Relaxed structures: P63/mcm Zr5Si3(10-10) on R3m MoS2(0001)

2 cells of Zr5Si3(10-10) on 10 of MoS2(0001), with [0001] along [10-10]; the film is strained by −0.5% and −0.9% in the plane and +0.5% along its normal. The learned potential PET-MAD placed the film on the substrate, for up to three pairs of terminations. DFT then relaxed up to 6 Å on each side of the interface, with the rest of the substrate held and the rest of the film rigid, and the same atoms of each slab alone.

The interface (40 Mo, 80 S, 24 Si and 40 Zr atoms), relaxed in r2SCAN+rVV10:
184
Lattice="0 5.5037 0 -15.8878 0 0 0 0 50.4" pbc="T T F"
S -14.301 0.926 7.412
S -11.123 0.926 7.412
S -7.946 0.926 7.412
S -4.768 0.926 7.412
S -1.591 0.926 7.412
S -12.712 3.678 7.412
S -9.535 3.678 7.412
S -6.357 3.678 7.412
S -3.18 3.678 7.412
S -0.002 3.678 7.412
Mo -12.713 0.008 8.966
Mo -9.535 0.008 8.966
Mo -6.358 0.008 8.966
Mo -3.18 0.008 8.966
Mo -0.003 0.008 8.966
Mo -14.302 2.76 8.966
Mo -11.124 2.76 8.966
Mo -7.946 2.76 8.966
Mo -4.769 2.76 8.966
Mo -1.591 2.76 8.966
S -14.301 0.927 10.52
S -11.123 0.927 10.52
S -7.946 0.927 10.52
S -4.768 0.927 10.52
S -1.591 0.927 10.52
S -12.712 3.679 10.52
S -9.535 3.679 10.52
S -6.357 3.679 10.52
S -3.179 3.679 10.52
S -0.002 3.679 10.52
S -12.71 0 13.555
S -9.533 0 13.555
S -6.355 0 13.555
S -3.178 0 13.555
S 0 0 13.555
S -14.299 2.752 13.555
S -11.121 2.752 13.555
S -7.944 2.752 13.555
S -4.766 2.752 13.555
S -1.589 2.752 13.555
Mo -12.71 1.835 15.11
Mo -9.533 1.835 15.11
Mo -6.355 1.835 15.11
Mo -3.178 1.835 15.11
Mo 0 1.835 15.11
Mo -14.299 4.586 15.11
Mo -11.121 4.586 15.11
Mo -7.944 4.586 15.11
Mo -4.766 4.586 15.11
Mo -1.589 4.586 15.11
S -12.71 0 16.665
S -9.533 0 16.665
S -6.355 0 16.665
S -3.178 0 16.665
S 0 0 16.665
S -14.299 2.752 16.665
S -11.121 2.752 16.665
S -7.944 2.752 16.665
S -4.766 2.752 16.665
S -1.589 2.752 16.665
S -12.71 1.835 19.758
S -9.533 1.835 19.758
S -6.355 1.835 19.758
S -3.178 1.835 19.758
S 0 1.835 19.758
S -14.299 4.586 19.758
S -11.121 4.586 19.758
S -7.944 4.586 19.758
S -4.766 4.586 19.758
S -1.589 4.586 19.758
Mo -14.299 0.917 21.312
Mo -11.121 0.917 21.312
Mo -7.944 0.917 21.312
Mo -4.766 0.917 21.312
Mo -1.589 0.917 21.312
Mo -12.71 3.669 21.312
Mo -9.533 3.669 21.312
Mo -6.355 3.669 21.312
Mo -3.178 3.669 21.312
Mo 0 3.669 21.312
S -12.71 1.835 22.867
S -9.533 1.835 22.867
S -6.355 1.835 22.867
S -3.178 1.835 22.867
S 0 1.835 22.867
S -14.299 4.586 22.867
S -11.121 4.586 22.867
S -7.944 4.586 22.867
S -4.766 4.586 22.867
S -1.589 4.586 22.867
S -14.245 0.915 25.864
S -4.782 0.952 25.893
S -1.596 0.955 25.889
S -15.864 3.705 25.894
S -6.401 3.666 25.864
S -3.163 3.707 25.888
S -11.091 0.884 26.008
S -7.968 0.886 25.981
S -12.678 3.637 25.982
S -9.555 3.636 26.008
Mo -3.197 0.039 27.43
Mo -15.829 0.072 27.418
Mo -4.817 2.823 27.417
Mo -1.562 2.791 27.43
Mo -6.324 5.444 27.449
Mo -12.749 0.011 27.502
Mo -14.322 2.692 27.45
Mo -7.897 2.762 27.501
Mo -11.122 2.701 27.557
Mo -9.523 5.453 27.556
S -1.622 0.971 29.019
S -3.139 3.723 29.017
S -14.327 0.916 29.102
S -7.813 0.875 29.125
S -4.746 1.032 29.07
S -12.833 3.627 29.125
S -6.319 3.668 29.101
S -0.013 3.784 29.071
S -11.15 0.831 29.156
S -9.495 3.583 29.156
Zr -3.397 2.249 31.134
Zr -11.309 2.495 31.052
Zr -1.354 5.001 31.134
Zr -9.332 5.247 31.053
Zr -6.35 0.97 31.399
Zr -14.289 3.722 31.399
Zr -14.297 0.97 31.71
Zr -6.342 3.722 31.709
Si -0.817 2.316 32.079
Si -8.74 2.387 32.071
Si -11.9 5.138 32.073
Si -3.934 5.068 32.078
Si -4.814 2.305 33.541
Si -12.742 2.423 33.519
Si -15.825 5.056 33.541
Si -7.896 5.174 33.518
Zr -10.337 1.011 33.919
Zr -2.365 0.954 33.939
Zr -2.386 3.706 33.938
Zr -10.302 3.762 33.919
Zr -15.281 2.348 34.508
Zr -7.344 2.378 34.509
Zr -13.296 5.13 34.512
Zr -5.358 5.1 34.508
Zr -12.287 2.36 36.239
Si -9.441 2.362 36.238
Zr -4.343 2.36 36.239
Si -1.497 2.362 36.238
Si -11.198 5.112 36.239
Zr -8.35 5.109 36.239
Si -3.254 5.112 36.239
Zr -0.406 5.109 36.239
Zr -15.299 2.359 38.003
Zr -7.355 2.359 38.003
Zr -13.282 5.112 38.005
Zr -5.338 5.112 38.005
Zr -10.319 0.985 38.553
Zr -2.375 0.985 38.553
Zr -10.317 3.736 38.552
Zr -2.373 3.736 38.552
Si -12.736 2.362 38.931
Si -4.792 2.362 38.931
Si -15.846 5.112 38.93
Si -7.902 5.112 38.93
Si -8.776 2.36 40.49
Si -0.832 2.36 40.49
Si -11.863 5.109 40.489
Si -3.919 5.109 40.489
Zr -14.291 0.983 40.821
Zr -6.347 0.983 40.821
Zr -14.292 3.734 40.822
Zr -6.348 3.734 40.822
Zr -11.325 2.358 41.436
Zr -3.381 2.358 41.436
Zr -9.313 5.112 41.436
Zr -1.369 5.112 41.436
Si -13.397 2.359 43.1
Zr -8.184 2.36 43.094
Si -5.453 2.359 43.1
Zr -0.24 2.36 43.094
Si -15.187 5.112 43.103
Zr -12.454 5.114 43.091
Si -7.243 5.112 43.103
Zr -4.51 5.114 43.091

The strained slab of P63/mcm Zr5Si3(10-10) alone (24 Si and 40 Zr atoms), relaxed in r2SCAN+rVV10:
64
Lattice="0 5.5037 0 -15.8878 0 0 0 0 25.6" pbc="T T F"
Zr -11.43 2.369 6.85
Zr -3.487 2.369 6.85
Zr -9.202 5.121 6.85
Zr -1.258 5.121 6.85
Zr -14.288 0.993 7.317
Zr -6.344 0.993 7.317
Zr -14.288 3.745 7.317
Zr -6.344 3.745 7.317
Si -8.802 2.369 7.478
Si -0.858 2.369 7.478
Si -11.831 5.121 7.479
Si -3.887 5.121 7.478
Si -12.766 2.369 9.235
Si -4.822 2.369 9.235
Si -15.811 5.121 9.235
Si -7.867 5.121 9.235
Zr -10.316 0.993 9.552
Zr -2.373 0.993 9.552
Zr -10.316 3.745 9.552
Zr -2.372 3.745 9.552
Zr -15.329 2.369 10.108
Zr -7.385 2.369 10.108
Zr -13.248 5.121 10.109
Zr -5.304 5.121 10.109
Zr -12.284 2.369 11.887
Si -9.439 2.37 11.886
Zr -4.34 2.369 11.887
Si -1.495 2.37 11.886
Si -11.195 5.121 11.887
Zr -8.347 5.118 11.887
Si -3.251 5.121 11.887
Zr -0.403 5.118 11.887
Zr -15.296 2.368 13.651
Zr -7.353 2.368 13.651
Zr -13.279 5.121 13.653
Zr -5.335 5.121 13.653
Zr -10.316 0.994 14.201
Zr -2.372 0.994 14.201
Zr -10.315 3.745 14.2
Zr -2.371 3.745 14.2
Si -12.733 2.37 14.579
Si -4.789 2.37 14.579
Si -15.844 5.121 14.578
Si -7.9 5.121 14.578
Si -8.774 2.369 16.138
Si -0.83 2.369 16.138
Si -11.86 5.118 16.137
Si -3.917 5.118 16.137
Zr -14.288 0.992 16.469
Zr -6.344 0.992 16.469
Zr -14.289 3.743 16.47
Zr -6.345 3.743 16.47
Zr -11.322 2.367 17.084
Zr -3.378 2.367 17.084
Zr -9.31 5.121 17.084
Zr -1.366 5.121 17.084
Si -13.394 2.368 18.748
Zr -8.181 2.369 18.742
Si -5.45 2.368 18.748
Zr -0.237 2.369 18.742
Zr -12.451 5.123 18.739
Zr -4.507 5.123 18.739
Si -15.184 5.121 18.752
Si -7.241 5.121 18.752

The interface (40 Mo, 80 S, 24 Si and 40 Zr atoms), relaxed in r2SCAN+rVV10:
184
Lattice="0 5.5037 0 -15.8878 0 0 0 0 50.4" pbc="T T F"
S -14.301 0.926 7.282
S -11.123 0.926 7.282
S -7.946 0.926 7.282
S -4.768 0.926 7.282
S -1.591 0.926 7.282
S -12.712 3.678 7.282
S -9.535 3.678 7.282
S -6.357 3.678 7.282
S -3.18 3.678 7.282
S -0.002 3.678 7.282
Mo -12.713 0.008 8.836
Mo -9.535 0.008 8.836
Mo -6.358 0.008 8.836
Mo -3.18 0.008 8.836
Mo -0.003 0.008 8.836
Mo -14.302 2.76 8.836
Mo -11.124 2.76 8.836
Mo -7.946 2.76 8.836
Mo -4.769 2.76 8.836
Mo -1.591 2.76 8.836
S -14.301 0.927 10.39
S -11.123 0.927 10.39
S -7.946 0.927 10.39
S -4.768 0.927 10.39
S -1.591 0.927 10.39
S -12.712 3.679 10.39
S -9.535 3.679 10.39
S -6.357 3.679 10.39
S -3.179 3.679 10.39
S -0.002 3.679 10.39
S -12.71 0 13.425
S -9.533 0 13.425
S -6.355 0 13.425
S -3.178 0 13.425
S 0 0 13.425
S -14.299 2.752 13.425
S -11.121 2.752 13.425
S -7.944 2.752 13.425
S -4.766 2.752 13.425
S -1.589 2.752 13.425
Mo -12.71 1.835 14.979
Mo -9.533 1.835 14.979
Mo -6.355 1.835 14.979
Mo -3.178 1.835 14.979
Mo 0 1.835 14.979
Mo -14.299 4.586 14.979
Mo -11.121 4.586 14.979
Mo -7.944 4.586 14.979
Mo -4.766 4.586 14.979
Mo -1.589 4.586 14.979
S -12.71 0 16.535
S -9.533 0 16.535
S -6.355 0 16.535
S -3.178 0 16.535
S 0 0 16.535
S -14.299 2.752 16.535
S -11.121 2.752 16.535
S -7.944 2.752 16.535
S -4.766 2.752 16.535
S -1.589 2.752 16.535
S -12.71 1.835 19.628
S -9.533 1.835 19.628
S -6.355 1.835 19.628
S -3.178 1.835 19.628
S 0 1.835 19.628
S -14.299 4.586 19.628
S -11.121 4.586 19.628
S -7.944 4.586 19.628
S -4.766 4.586 19.628
S -1.589 4.586 19.628
Mo -14.299 0.917 21.182
Mo -11.121 0.917 21.182
Mo -7.944 0.917 21.182
Mo -4.766 0.917 21.182
Mo -1.589 0.917 21.182
Mo -12.71 3.669 21.182
Mo -9.533 3.669 21.182
Mo -6.355 3.669 21.182
Mo -3.178 3.669 21.182
Mo 0 3.669 21.182
S -12.71 1.835 22.737
S -9.533 1.835 22.737
S -6.355 1.835 22.737
S -3.178 1.835 22.737
S 0 1.835 22.737
S -14.299 4.586 22.737
S -11.121 4.586 22.737
S -7.944 4.586 22.737
S -4.766 4.586 22.737
S -1.589 4.586 22.737
S -14.244 0.93 25.776
S -11.081 0.908 25.779
S -7.904 0.884 25.778
S -4.714 0.896 25.793
S -1.556 0.913 25.819
S -6.304 3.631 25.766
S -15.872 3.683 25.802
S -12.661 3.672 25.796
S -9.484 3.662 25.786
S -3.126 3.651 25.793
Mo -15.816 0.026 27.34
Mo -12.66 0.015 27.348
Mo -11.063 2.729 27.331
Mo -7.887 2.721 27.323
Mo -4.711 2.744 27.33
Mo -14.271 2.763 27.325
Mo -9.506 5.499 27.333
Mo -6.312 5.457 27.319
Mo -1.568 2.752 27.376
Mo -3.144 5.462 27.356
S -7.879 0.874 28.905
S -4.738 0.9 28.919
S -1.558 0.891 28.94
S -14.222 0.953 28.93
S -6.324 3.629 28.916
S -15.857 3.691 28.93
S -12.653 3.655 28.907
S -9.467 3.662 28.921
S -11.098 0.924 28.955
S -3.139 3.647 28.982
Zr -5.01 2.412 31.149
Zr -12.958 2.307 31.23
Zr -8.899 5.12 31.193
Zr -0.874 5.096 31.214
Si -15.714 2.294 31.411
Si -7.77 2.389 31.412
Si -14.022 5.032 31.414
Si -6.122 5.144 31.412
Zr -1.942 2.349 33.029
Zr -9.892 2.353 33.034
Zr -11.917 5.079 33.035
Zr -3.979 5.123 33.022
Zr -14.872 0.941 33.623
Zr -6.929 0.991 33.616
Zr -14.877 3.693 33.627
Zr -6.937 3.742 33.617
Si -12.44 2.322 33.921
Si -4.5 2.375 33.886
Si -9.363 5.117 33.914
Si -1.427 5.088 33.907
Si -8.485 2.344 35.525
Si -0.544 2.332 35.528
Si -13.322 5.087 35.53
Si -5.382 5.097 35.526
Zr -10.905 0.965 35.885
Zr -2.969 0.971 35.869
Zr -10.898 3.717 35.879
Zr -2.96 3.721 35.877
Zr -13.869 2.344 36.441
Zr -5.925 2.344 36.441
Zr -15.885 5.092 36.441
Zr -7.941 5.092 36.441
Si -11.783 2.344 38.208
Zr -8.935 2.342 38.208
Si -3.839 2.344 38.208
Zr -0.991 2.342 38.208
Zr -12.872 5.096 38.208
Si -10.026 5.098 38.207
Zr -4.928 5.096 38.208
Si -2.083 5.098 38.207
Zr -13.862 2.345 39.955
Zr -5.918 2.345 39.955
Zr -7.947 5.096 39.954
Zr -0.004 5.096 39.954
Zr -10.904 0.968 40.53
Zr -2.96 0.968 40.53
Zr -10.905 3.72 40.532
Zr -2.961 3.72 40.532
Si -8.454 2.346 40.88
Si -0.51 2.346 40.88
Si -13.355 5.1 40.88
Si -5.411 5.1 40.88
Si -12.441 2.345 42.512
Si -4.497 2.345 42.512
Si -9.365 5.097 42.509
Si -1.421 5.097 42.509
Zr -14.877 0.972 42.818
Zr -6.934 0.972 42.818
Zr -14.876 3.719 42.816
Zr -6.932 3.719 42.816
Zr -9.854 2.344 43.246
Zr -1.911 2.344 43.246
Zr -11.954 5.097 43.244
Zr -4.01 5.097 43.244

The strained slab of P63/mcm Zr5Si3(10-10) alone (24 Si and 40 Zr atoms), relaxed in r2SCAN+rVV10:
64
Lattice="0 5.5037 0 -15.8878 0 0 0 0 25.6" pbc="T T F"
Si -15.65 2.33 6.813
Zr -12.911 2.33 6.841
Si -7.706 2.33 6.814
Zr -4.968 2.331 6.841
Si -13.942 5.082 6.812
Zr -8.737 5.081 6.841
Si -5.998 5.082 6.812
Zr -0.794 5.082 6.841
Zr -9.804 2.329 8.512
Zr -1.86 2.33 8.512
Zr -11.845 5.081 8.512
Zr -3.901 5.082 8.512
Zr -14.796 0.954 9.106
Zr -6.852 0.954 9.106
Zr -14.796 3.706 9.107
Zr -6.852 3.706 9.106
Si -12.355 2.329 9.45
Si -4.411 2.33 9.45
Si -9.293 5.082 9.45
Si -1.349 5.082 9.45
Si -8.401 2.329 11.023
Si -0.457 2.329 11.023
Si -13.247 5.083 11.024
Si -5.303 5.083 11.024
Zr -10.824 0.955 11.397
Zr -2.88 0.955 11.397
Zr -10.824 3.706 11.397
Zr -2.88 3.706 11.397
Zr -13.788 2.331 11.948
Zr -5.844 2.331 11.948
Zr -15.804 5.08 11.948
Zr -7.86 5.08 11.948
Si -11.702 2.332 13.715
Zr -8.854 2.329 13.715
Si -3.758 2.332 13.715
Zr -0.91 2.329 13.715
Zr -12.791 5.084 13.715
Si -9.946 5.085 13.714
Zr -4.847 5.084 13.715
Si -2.002 5.085 13.714
Zr -13.781 2.332 15.462
Zr -5.838 2.332 15.462
Zr -15.811 5.083 15.46
Zr -7.867 5.083 15.46
Zr -10.823 0.955 16.037
Zr -2.879 0.955 16.037
Zr -10.825 3.707 16.039
Zr -2.881 3.707 16.039
Si -8.374 2.333 16.387
Si -0.43 2.333 16.387
Si -13.274 5.087 16.387
Si -5.331 5.087 16.387
Si -12.361 2.332 18.019
Si -4.417 2.332 18.019
Si -9.284 5.085 18.016
Si -1.34 5.085 18.016
Zr -14.797 0.959 18.325
Zr -6.853 0.959 18.325
Zr -14.795 3.706 18.323
Zr -6.851 3.706 18.323
Zr -9.774 2.331 18.753
Zr -1.83 2.331 18.753
Zr -11.873 5.085 18.751
Zr -3.93 5.085 18.751

The interface (40 Mo, 80 S, 24 Si and 40 Zr atoms), relaxed in r2SCAN+rVV10:
184
Lattice="0 5.5037 0 -15.8878 0 0 0 0 50.4" pbc="T T F"
S -14.301 0.926 7.292
S -11.123 0.926 7.292
S -7.946 0.926 7.292
S -4.768 0.926 7.292
S -1.591 0.926 7.292
S -12.712 3.678 7.292
S -9.535 3.678 7.292
S -6.357 3.678 7.292
S -3.18 3.678 7.292
S -0.002 3.678 7.292
Mo -12.713 0.008 8.847
Mo -9.535 0.008 8.847
Mo -6.358 0.008 8.847
Mo -3.18 0.008 8.847
Mo -0.003 0.008 8.847
Mo -14.302 2.76 8.847
Mo -11.124 2.76 8.847
Mo -7.946 2.76 8.847
Mo -4.769 2.76 8.847
Mo -1.591 2.76 8.847
S -14.301 0.927 10.4
S -11.123 0.927 10.4
S -7.946 0.927 10.4
S -4.768 0.927 10.4
S -1.591 0.927 10.4
S -12.712 3.679 10.4
S -9.535 3.679 10.4
S -6.357 3.679 10.4
S -3.179 3.679 10.4
S -0.002 3.679 10.4
S -12.71 0 13.435
S -9.533 0 13.435
S -6.355 0 13.435
S -3.178 0 13.435
S 0 0 13.435
S -14.299 2.752 13.435
S -11.121 2.752 13.435
S -7.944 2.752 13.435
S -4.766 2.752 13.435
S -1.589 2.752 13.435
Mo -12.71 1.835 14.99
Mo -9.533 1.835 14.99
Mo -6.355 1.835 14.99
Mo -3.178 1.835 14.99
Mo 0 1.835 14.99
Mo -14.299 4.586 14.99
Mo -11.121 4.586 14.99
Mo -7.944 4.586 14.99
Mo -4.766 4.586 14.99
Mo -1.589 4.586 14.99
S -12.71 0 16.545
S -9.533 0 16.545
S -6.355 0 16.545
S -3.178 0 16.545
S 0 0 16.545
S -14.299 2.752 16.545
S -11.121 2.752 16.545
S -7.944 2.752 16.545
S -4.766 2.752 16.545
S -1.589 2.752 16.545
S -12.71 1.835 19.638
S -9.533 1.835 19.638
S -6.355 1.835 19.638
S -3.178 1.835 19.638
S 0 1.835 19.638
S -14.299 4.586 19.638
S -11.121 4.586 19.638
S -7.944 4.586 19.638
S -4.766 4.586 19.638
S -1.589 4.586 19.638
Mo -14.299 0.917 21.192
Mo -11.121 0.917 21.192
Mo -7.944 0.917 21.192
Mo -4.766 0.917 21.192
Mo -1.589 0.917 21.192
Mo -12.71 3.669 21.192
Mo -9.533 3.669 21.192
Mo -6.355 3.669 21.192
Mo -3.178 3.669 21.192
Mo 0 3.669 21.192
S -12.71 1.835 22.747
S -9.533 1.835 22.747
S -6.355 1.835 22.747
S -3.178 1.835 22.747
S 0 1.835 22.747
S -14.299 4.586 22.747
S -11.121 4.586 22.747
S -7.944 4.586 22.747
S -4.766 4.586 22.747
S -1.589 4.586 22.747
S -14.252 0.903 25.816
S -4.781 0.89 25.801
S -1.595 0.899 25.783
S -15.859 3.643 25.767
S -3.156 3.643 25.793
S -11.081 0.896 25.943
S -7.968 0.916 25.918
S -6.383 3.647 25.851
S -12.672 3.694 25.854
S -9.529 3.676 25.957
Mo -4.737 2.741 27.34
Mo -1.563 2.73 27.34
Mo -15.885 5.497 27.309
Mo -3.164 5.472 27.344
Mo -14.276 2.751 27.355
Mo -11.169 2.758 27.45
Mo -12.728 5.499 27.449
Mo -6.351 5.487 27.401
Mo -9.485 0.01 27.513
Mo -7.918 2.731 27.473
S -15.851 3.679 28.821
S -4.731 0.912 28.852
S -14.388 0.936 28.982
S -1.577 0.863 28.985
S -3.115 3.636 29.004
S -6.276 3.671 28.975
S -11.141 0.934 29.089
S -9.582 3.606 29.073
S -12.762 3.69 29.051
S -7.852 0.943 29.159
Si -15.592 3.895 31.142
Si -4.614 1.153 31.189
Zr -10.003 5.327 31.224
Si -12.534 1.15 31.299
Zr -2.221 2.57 31.328
Si -7.633 3.891 31.3
Zr -2.131 5.324 31.398
Zr -10.056 2.598 31.463
Zr -15.087 1.132 31.78
Zr -7.215 1.128 31.844
Zr -12.989 3.882 31.866
Zr -5.084 3.893 32.054
Si -9.158 1.121 33.718
Si -1.197 1.188 33.696
Si -2.977 3.894 33.733
Si -10.942 3.977 33.718
Zr -11.97 1.19 33.819
Zr -4.05 1.152 33.815
Zr -0.14 3.925 33.792
Zr -8.096 3.895 33.858
Zr -15.004 1.171 35.495
Zr -7.061 1.157 35.498
Zr -12.997 3.925 35.526
Zr -5.052 3.91 35.529
Zr -10.028 2.54 36.071
Zr -2.084 2.54 36.071
Zr -10.029 5.292 36.07
Zr -2.086 5.292 36.07
Si -12.457 1.167 36.462
Si -4.513 1.167 36.462
Si -15.546 3.919 36.461
Si -7.602 3.919 36.461
Si -8.485 1.167 38
Si -0.541 1.167 38
Si -11.575 3.915 38.001
Si -3.631 3.915 38.001
Zr -14.002 2.54 38.393
Zr -6.058 2.54 38.393
Zr -14.002 5.292 38.392
Zr -6.058 5.292 38.392
Zr -11.036 1.163 38.936
Zr -3.092 1.163 38.936
Zr -9.024 3.915 38.937
Zr -1.08 3.915 38.937
Si -13.097 1.164 40.721
Zr -8.043 1.163 40.661
Si -5.153 1.164 40.721
Zr -0.099 1.163 40.661
Si -14.907 3.916 40.722
Zr -12.017 3.915 40.662
Si -6.963 3.916 40.722
Zr -4.073 3.915 40.662
Zr -11.039 1.169 42.51
Zr -3.095 1.169 42.51
Zr -9.018 3.917 42.518
Zr -1.074 3.917 42.518
Zr -14 2.543 42.995
Zr -6.057 2.543 42.995
Zr -14.003 5.292 42.995
Zr -6.059 5.292 42.995
Si -8.47 1.166 43.345
Si -0.526 1.166 43.345
Si -11.589 3.92 43.346
Si -3.645 3.92 43.346

The strained slab of P63/mcm Zr5Si3(10-10) alone (24 Si and 40 Zr atoms), relaxed in r2SCAN+rVV10:
64
Lattice="0 5.5037 0 -15.8878 0 0 0 0 25.6" pbc="T T F"
Si -12.451 1.101 6.664
Si -4.506 1.101 6.664
Si -15.583 3.853 6.665
Si -7.639 3.853 6.665
Zr -10.045 2.476 7.054
Zr -2.1 2.477 7.054
Zr -10.045 5.229 7.054
Zr -2.101 5.229 7.055
Zr -15.029 1.101 7.499
Zr -7.085 1.101 7.499
Zr -13.004 3.853 7.498
Zr -5.06 3.853 7.498
Si -9.133 1.101 9.315
Si -1.19 1.101 9.315
Si -10.956 3.853 9.315
Si -3.013 3.852 9.315
Zr -12.003 1.101 9.358
Zr -4.059 1.1 9.358
Zr -8.086 3.852 9.357
Zr -0.142 3.852 9.357
Zr -15.019 1.102 11.096
Zr -7.075 1.102 11.096
Zr -13.016 3.854 11.095
Zr -5.072 3.854 11.095
Zr -10.044 2.476 11.64
Zr -2.1 2.476 11.64
Zr -10.045 5.228 11.639
Zr -2.102 5.228 11.639
Si -12.473 1.103 12.031
Si -4.529 1.103 12.031
Si -15.562 3.856 12.03
Si -7.619 3.856 12.03
Si -8.501 1.103 13.569
Si -0.557 1.103 13.569
Si -11.591 3.852 13.57
Si -3.647 3.852 13.57
Zr -14.018 2.476 13.962
Zr -6.074 2.476 13.962
Zr -14.018 5.228 13.961
Zr -6.074 5.228 13.961
Zr -11.053 1.099 14.505
Zr -3.109 1.099 14.505
Zr -9.04 3.851 14.506
Zr -1.096 3.851 14.506
Zr -8.059 1.099 16.23
Zr -0.115 1.099 16.23
Zr -12.033 3.851 16.231
Zr -4.089 3.851 16.231
Si -13.113 1.101 16.29
Si -5.169 1.101 16.29
Si -14.923 3.852 16.291
Si -6.979 3.852 16.291
Zr -11.055 1.106 18.079
Zr -3.111 1.106 18.079
Zr -9.034 3.853 18.087
Zr -1.09 3.853 18.087
Zr -14.017 2.479 18.564
Zr -6.073 2.479 18.564
Zr -14.019 5.229 18.564
Zr -6.075 5.229 18.564
Si -8.486 1.102 18.914
Si -0.542 1.102 18.914
Si -11.605 3.856 18.915
Si -3.661 3.856 18.915
